Relaxed structures from a DFT study of these cases:
- rutile TiO2 with 1 In for Ti and 1 F for O in 8 formula units; lowest arrangement found, stress-free
- anatase TiO2 with 1 In for Ti and 1 F for O in 8 formula units; lowest arrangement found, stress-free
- α-PbO2-type TiO2 with 1 In for Ti and 1 F for O in 8 formula units; lowest arrangement found, stress-free

They can include metastable forms, forms that only their symmetry keeps from distorting, and reference structures, such as a clean host or a free molecule. Many lattices were held, and may come from another functional. Learned potentials proposed many of the starting structures, and made any amorphous part.

A crystal, started in the rutile structure (InTi7O15F), loosely relaxed in PBEsol with the lattice free:
{"group": "Cm", "cell": {"a": 13.657, "b": 6.53, "c": 6.601, "beta": 118.87}, "sites": [["F", "2a", 0.0101, 0, 0.3], ["In", "2a", 0.3709, 0.5, 0.3726], ["O", "2a", 0.0108, 0, 0.7067], ["O", "2a", 0.2327, 0.5, 0.4414], ["O", "2a", 0.2344, 0.5, 0.0253], ["O", "2a", 0.2512, 0, 0.5578], ["O", "2a", 0.2521, 0, 0.9471], ["O", "2a", 0.4967, 0, 0.8011], ["O", "2a", 0.4967, 0, 0.1895], ["O", "4b", 0.1203, 0.3006, 0.619], ["O", "4b", 0.1243, 0.1947, 0.1235], ["O", "4b", 0.3741, 0.1849, 0.3722], ["O", "4b", 0.3749, 0.3074, 0.8727], ["Ti", "2a", 0.0056, 0.5, 0.5023], ["Ti", "2a", 0.007, 0, 0.9783], ["Ti", "2a", 0.1259, 0.5, 0.1259], ["Ti", "2a", 0.1409, 0, 0.6543], ["Ti", "2a", 0.2546, 0, 0.2677], ["Ti", "2a", 0.255, 0.5, 0.7558], ["Ti", "2a", 0.3841, 0, 0.8817]]}

A crystal, started in the rutile structure (InTi7O15F), loosely relaxed in PBEsol with the lattice free:
{"group": "Imm2", "cell": {"a": 6.485, "b": 11.974, "c": 6.655}, "sites": [["F", "2a", 0, 0, 0.1953], ["In", "2a", 0, 0, 0.5162], ["O", "2a", 0, 0, 0.8297], ["O", "2b", 0, 0.5, 0.1922], ["O", "2b", 0, 0.5, 0.8109], ["O", "4d", 0, 0.2467, 0.8049], ["O", "4d", 0, 0.2489, 0.1952], ["O", "8e", 0.1948, 0.3778, 0.5039], ["O", "8e", 0.2056, 0.1383, 0.4989], ["Ti", "2b", 0, 0.5, 0.5246], ["Ti", "4d", 0, 0.1348, 0.9812], ["Ti", "4d", 0, 0.2531, 0.4824], ["Ti", "4d", 0, 0.3776, 0.0108]]}

A crystal, started in the rutile structure (InTi7O15F), loosely relaxed in PBEsol with the lattice free:
{"group": "Imm2", "cell": {"a": 6.504, "b": 11.97, "c": 6.663}, "sites": [["F", "2a", 0, 0, 0.704], ["In", "2b", 0, 0.5, 0.0092], ["O", "2a", 0, 0, 0.3213], ["O", "2b", 0, 0.5, 0.3243], ["O", "2b", 0, 0.5, 0.6923], ["O", "4d", 0, 0.2525, 0.7009], ["O", "4d", 0, 0.2535, 0.314], ["O", "8e", 0.1934, 0.1217, 0.0083], ["O", "8e", 0.2055, 0.3609, 0.0092], ["Ti", "2a", 0, 0, 0.0385], ["Ti", "4d", 0, 0.1382, 0.4904], ["Ti", "4d", 0, 0.2476, 0.9861], ["Ti", "4d", 0, 0.3794, 0.5064]]}

A crystal, started in the rutile structure (1 F, 1 In, 15 O and 7 Ti atoms), loosely relaxed in PBEsol with the lattice free:
24
Lattice="4.6753 4.6792 -0.0025 4.6249 -4.6287 0.0012 -4.6493 -0.0229 -5.9736" pbc="T T T"
O 1.364 -3.291 -5.795
O 3.31 -1.343 -5.795
Ti 2.269 -2.24 -4.531
O 0.919 -0.9 -4.509
O -0.876 0.9 -4.516
O 3.766 0.929 -4.439
Ti 2.348 2.207 -4.407
O 0.958 3.741 -4.448
O 3.312 3.297 -3.15
O 1.392 1.362 -3.141
O 1.427 -3.228 -2.961
O 3.236 -1.42 -2.956
Ti 4.65 -0.074 -3.019
Ti -0.105 -0.007 -3.044
Ti 2.277 -2.366 -1.637
O 3.749 -3.74 -1.49
O 0.926 -0.911 -1.483
O 5.522 -0.827 -1.483
O 3.827 0.875 -1.482
In 2.357 2.331 -1.476
F 3.268 -1.394 -0.02
Ti 0.079 -0.039 -0.021
Ti 4.774 0.184 -0.028
O 6.138 1.487 -0.023

A crystal, started in the rutile structure (InTi7O15F), relaxed in PBEsol with the lattice free:
{"group": "Cm", "cell": {"a": 13.694, "b": 6.484, "c": 6.662, "beta": 119.05}, "sites": [["F", "2a", 0.4989, 0, 0.1986], ["In", "2a", 0.2507, 0, 0.2489], ["O", "2a", 0.0044, 0, 0.7005], ["O", "2a", 0.0045, 0, 0.3101], ["O", "2a", 0.2505, 0, 0.934], ["O", "2a", 0.2513, 0, 0.5661], ["O", "2a", 0.2518, 0.5, 0.4422], ["O", "2a", 0.2518, 0.5, 0.062], ["O", "2a", 0.4995, 0, 0.8104], ["O", "4b", 0.1112, 0.2086, 0.1141], ["O", "4b", 0.1289, 0.3065, 0.629], ["O", "4b", 0.3736, 0.3052, 0.8738], ["O", "4b", 0.3911, 0.2048, 0.3915], ["Ti", "2a", 0.0036, 0.5, 0.5376], ["Ti", "2a", 0.1213, 0, 0.6317], ["Ti", "2a", 0.134, 0.5, 0.122], ["Ti", "2a", 0.25, 0.5, 0.7226], ["Ti", "2a", 0.3647, 0, 0.856], ["Ti", "2a", 0.3809, 0.5, 0.3643], ["Ti", "2a", 0.4979, 0.5, 0.9979]]}

A crystal, started in the rutile structure (InTi7O15F), relaxed in r2SCAN+rVV10 with the lattice free:
{"group": "Cm", "cell": {"a": 13.72, "b": 6.473, "c": 6.636, "beta": 118.89}, "sites": [["F", "2a", 0.499, 0, 0.1991], ["In", "2a", 0.2506, 0, 0.2477], ["O", "2a", 0.0037, 0, 0.3084], ["O", "2a", 0.004, 0, 0.6993], ["O", "2a", 0.2504, 0, 0.9332], ["O", "2a", 0.2513, 0, 0.5649], ["O", "2a", 0.2518, 0.5, 0.0604], ["O", "2a", 0.252, 0.5, 0.4426], ["O", "2a", 0.4995, 0, 0.8087], ["O", "4b", 0.1117, 0.2084, 0.1142], ["O", "4b", 0.1286, 0.3064, 0.6278], ["O", "4b", 0.3738, 0.3048, 0.8741], ["O", "4b", 0.3904, 0.2044, 0.3896], ["Ti", "2a", 0.0033, 0.5, 0.5334], ["Ti", "2a", 0.1219, 0, 0.6338], ["Ti", "2a", 0.1342, 0.5, 0.1201], ["Ti", "2a", 0.2503, 0.5, 0.7268], ["Ti", "2a", 0.365, 0, 0.854], ["Ti", "2a", 0.381, 0.5, 0.3712], ["Ti", "2a", 0.4984, 0.5, 0.0062]]}

A crystal, started in the rutile structure (InTi7O15F), relaxed in LDA with the lattice free:
{"group": "Cm", "cell": {"a": 13.58, "b": 6.435, "c": 6.574, "beta": 118.92}, "sites": [["F", "2a", 0.4993, 0, 0.2], ["In", "2a", 0.2505, 0, 0.2479], ["O", "2a", 0.0036, 0, 0.6999], ["O", "2a", 0.0043, 0, 0.3088], ["O", "2a", 0.2505, 0, 0.9338], ["O", "2a", 0.2508, 0, 0.5645], ["O", "2a", 0.252, 0.5, 0.0589], ["O", "2a", 0.2523, 0.5, 0.4428], ["O", "2a", 0.4993, 0, 0.8095], ["O", "4b", 0.1112, 0.2092, 0.1135], ["O", "4b", 0.1287, 0.306, 0.6281], ["O", "4b", 0.3737, 0.3044, 0.8743], ["O", "4b", 0.3909, 0.2049, 0.3894], ["Ti", "2a", 0.0036, 0.5, 0.5338], ["Ti", "2a", 0.1216, 0, 0.6309], ["Ti", "2a", 0.1344, 0.5, 0.122], ["Ti", "2a", 0.2503, 0.5, 0.7296], ["Ti", "2a", 0.3656, 0, 0.8559], ["Ti", "2a", 0.3805, 0.5, 0.3702], ["Ti", "2a", 0.498, 0.5, 0.0021]]}

A crystal, started in the columbite structure (1 F, 1 In, 15 O and 7 Ti atoms), loosely relaxed in PBEsol with the lattice free:
24
Lattice="0.015 0.0009 4.9426 4.5575 5.5436 0.0148 -4.6216 5.5967 -0.0129" pbc="T T T"
O -1.097 4.871 0.333
O -1.408 7.806 0.345
O -1.249 2.12 0.4
O 3.515 4.9 0.42
In 0.029 6.547 1.16
Ti -0.058 0.995 1.262
Ti 2.343 3.736 1.307
Ti -2.344 3.798 1.267
O 1.23 2.112 2.099
O 1.038 4.842 2.085
O -3.561 4.959 2.088
O 1.313 7.82 2.133
O -1.232 3.516 2.855
O 3.527 6.224 2.878
O -1.273 9.03 2.866
F -1.188 6.243 2.971
Ti 0.029 4.536 3.726
Ti 2.3 7.397 3.692
Ti -0.006 10.156 3.739
Ti -2.494 7.521 3.799
O 1.077 6.184 4.308
O -3.597 6.247 4.539
O 1.198 3.414 4.571
O 1.19 9.015 4.586

A crystal, started in the columbite structure (1 F, 1 In, 15 O and 7 Ti atoms), loosely relaxed in PBEsol with the lattice free:
24
Lattice="-0.0226 0.0066 4.9409 4.6237 5.6105 -0.0135 -4.5444 5.5449 0.0283" pbc="T T T"
F 3.648 5.043 0.308
O -1.207 2.116 0.41
O -0.997 4.9 0.43
O -1.142 7.642 0.434
Ti -2.162 3.718 1.209
Ti 0.087 1.028 1.271
In 2.295 3.735 1.291
Ti 0.126 6.555 1.315
O -3.501 4.876 2.026
O 1.227 2.071 2.149
O 1.328 7.735 2.097
O 0.995 5.052 2.169
O 3.596 6.244 2.836
O -1.218 3.448 2.866
O -1.026 6.272 2.907
O -1.077 9.001 3.053
Ti 0.187 10.172 3.584
Ti 0.001 4.606 3.721
Ti 2.333 7.376 3.71
Ti -2.208 7.334 3.827
O 1.215 3.442 4.422
O 1.349 9.047 4.529
O -3.486 6.212 4.6
O 1.132 6.265 4.608

A crystal, started in the columbite structure (1 F, 1 In, 15 O and 7 Ti atoms), loosely relaxed in PBEsol with the lattice free:
24
Lattice="0.0313 0.0061 4.9467 4.5711 5.5528 0.0358 -4.6182 5.5918 -0.0221" pbc="T T T"
O -1.422 2.256 0.335
O 3.515 4.815 0.402
O -1.243 7.679 0.435
O -1.047 4.919 0.453
In 0.027 0.998 1.197
Ti 2.244 3.739 1.33
Ti -0.052 6.57 1.298
Ti -2.215 3.758 1.388
O -3.528 4.851 2.087
O 1.053 4.918 2.149
O 1.232 7.7 2.133
O 1.37 2.226 2.18
O -1.229 3.459 2.909
O -1.024 6.234 2.907
O -1.237 9.051 2.895
O 3.473 6.179 3.03
Ti -2.257 7.392 3.724
Ti -0.133 10.259 3.685
Ti 0.066 4.617 3.815
Ti 2.28 7.337 3.75
O -3.454 6.2 4.378
O 1.249 3.439 4.638
O 1.033 6.22 4.596
F 1.167 9.039 4.576

A crystal, started in the columbite structure (1 F, 1 In, 15 O and 7 Ti atoms), loosely relaxed in PBEsol with the lattice free:
24
Lattice="0.0231 0.0061 4.9459 4.5742 5.5573 0.0282 -4.6209 5.5959 -0.0146" pbc="T T T"
O -1.398 7.831 0.33
F -1.208 2.11 0.381
O -1.112 4.816 0.351
O 3.522 4.922 0.431
Ti 2.273 3.732 1.223
In -0.049 6.526 1.201
Ti 0.139 0.862 1.317
Ti -2.346 3.828 1.27
O 1.241 2.113 2.067
O 1.053 4.837 2.085
O -3.557 4.969 2.094
O 1.355 7.786 2.071
O -1.239 3.472 2.839
O -1.26 9.048 2.846
O 3.56 6.223 2.894
O -1.143 6.225 3.013
Ti 2.268 7.384 3.598
Ti 0.02 4.574 3.683
Ti -2.302 7.413 3.716
Ti -0.071 10.133 3.807
O 1.118 6.224 4.375
O 1.209 3.482 4.558
O -3.586 6.255 4.566
O 1.222 9.016 4.593

A crystal, started in the columbite structure (1 F, 1 In, 15 O and 7 Ti atoms), loosely relaxed in PBEsol with the lattice free:
24
Lattice="0.0299 -0.001 4.9514 4.6124 5.5933 0.0264 -4.5739 5.5615 -0.0288" pbc="T T T"
O -1.378 7.878 0.304
O -1.244 2.167 0.436
O -1.086 4.894 0.374
O 3.538 5.006 0.436
Ti 2.213 3.84 1.086
In 0.007 6.625 1.233
Ti -0.063 1.069 1.339
Ti -2.292 3.796 1.298
O 1.246 2.194 2.091
O 1.083 4.894 2.1
O -3.551 4.971 2.109
O 1.372 7.88 2.175
F -1.182 9.096 2.835
O -1.214 3.537 2.88
O 3.586 6.315 2.939
O -1.108 6.285 3.016
Ti -0.042 4.688 3.693
Ti -2.343 7.409 3.726
Ti 2.304 7.477 3.755
Ti 0.164 10.347 3.824
O 1.144 6.271 4.415
O 1.234 3.539 4.514
O -3.532 6.248 4.573
O 1.275 9.098 4.618

A crystal, started in the columbite structure (1 F, 1 In, 15 O and 7 Ti atoms), relaxed in PBEsol with the lattice free:
24
Lattice="-0.0013 -0.0017 4.9402 4.5785 5.556 -0.0031 -4.6158 5.5869 -0.0006" pbc="T T T"
O 3.647 5 0.312
O -1.265 2.145 0.385
F -1.229 7.63 0.374
O -1.074 4.919 0.45
Ti -0.084 0.942 1.161
In 2.268 3.79 1.23
Ti -2.347 3.772 1.252
Ti 0.088 6.427 1.367
O 1.223 2.05 2.035
O -3.55 4.916 2.053
O 1.233 7.714 2.093
O 0.946 5.038 2.194
O 3.505 6.229 2.815
O -1.282 3.456 2.883
O -1.101 6.263 2.89
O -1.207 8.982 2.993
Ti -2.432 7.385 3.572
Ti 2.28 7.345 3.713
Ti 0.014 10.143 3.678
Ti -0.103 4.584 3.778
O 1.174 3.413 4.399
O -3.535 6.28 4.519
O 1.037 6.242 4.617
O 1.236 9.012 4.555

A crystal, started in the columbite structure (1 F, 1 In, 15 O and 7 Ti atoms), loosely relaxed in r2SCAN+rVV10 with the lattice free:
24
Lattice="-0.0026 -0.0022 4.9454 4.5763 5.553 -0.0049 -4.6082 5.5794 -0.0001" pbc="T T T"
O 3.641 4.999 0.307
O -1.257 2.145 0.384
O -1.076 4.919 0.448
F -1.223 7.634 0.376
Ti -0.074 0.94 1.164
In 2.268 3.793 1.229
Ti -2.341 3.767 1.253
Ti 0.089 6.424 1.367
O 1.222 2.058 2.036
O -3.544 4.914 2.057
O 1.229 7.708 2.097
O 0.947 5.035 2.196
O 3.501 6.218 2.814
O -1.277 3.445 2.883
O -1.103 6.253 2.892
O -1.201 8.969 2.989
Ti -2.426 7.38 3.577
Ti 2.281 7.336 3.718
Ti 0.014 10.132 3.682
Ti -0.1 4.579 3.78
O 1.171 3.408 4.408
O -3.522 6.266 4.526
O 1.04 6.228 4.623
O 1.232 8.996 4.561

A crystal, started in the columbite structure (1 F, 1 In, 15 O and 7 Ti atoms), loosely relaxed in LDA with the lattice free:
24
Lattice="-0.0046 -0.0011 4.9042 4.5439 5.5001 -0.0054 -4.5711 5.5225 0.0031" pbc="T T T"
O 3.613 4.947 0.304
O -1.255 2.126 0.387
F -1.214 7.545 0.37
O -1.06 4.872 0.453
Ti -0.073 0.924 1.157
Ti -2.321 3.72 1.242
In 2.252 3.751 1.22
Ti 0.086 6.358 1.353
O 1.213 2.033 2.018
O -3.521 4.868 2.035
O 1.225 7.637 2.075
O 0.946 4.983 2.182
O 3.481 6.159 2.796
O -1.27 3.414 2.865
O -1.086 6.188 2.875
O -1.19 8.875 2.972
Ti -2.405 7.31 3.554
Ti 0.016 10.045 3.648
Ti 2.264 7.277 3.687
Ti -0.098 4.547 3.751
O 1.168 3.373 4.366
O -3.503 6.203 4.492
O 1.231 8.913 4.517
O 1.027 6.172 4.583
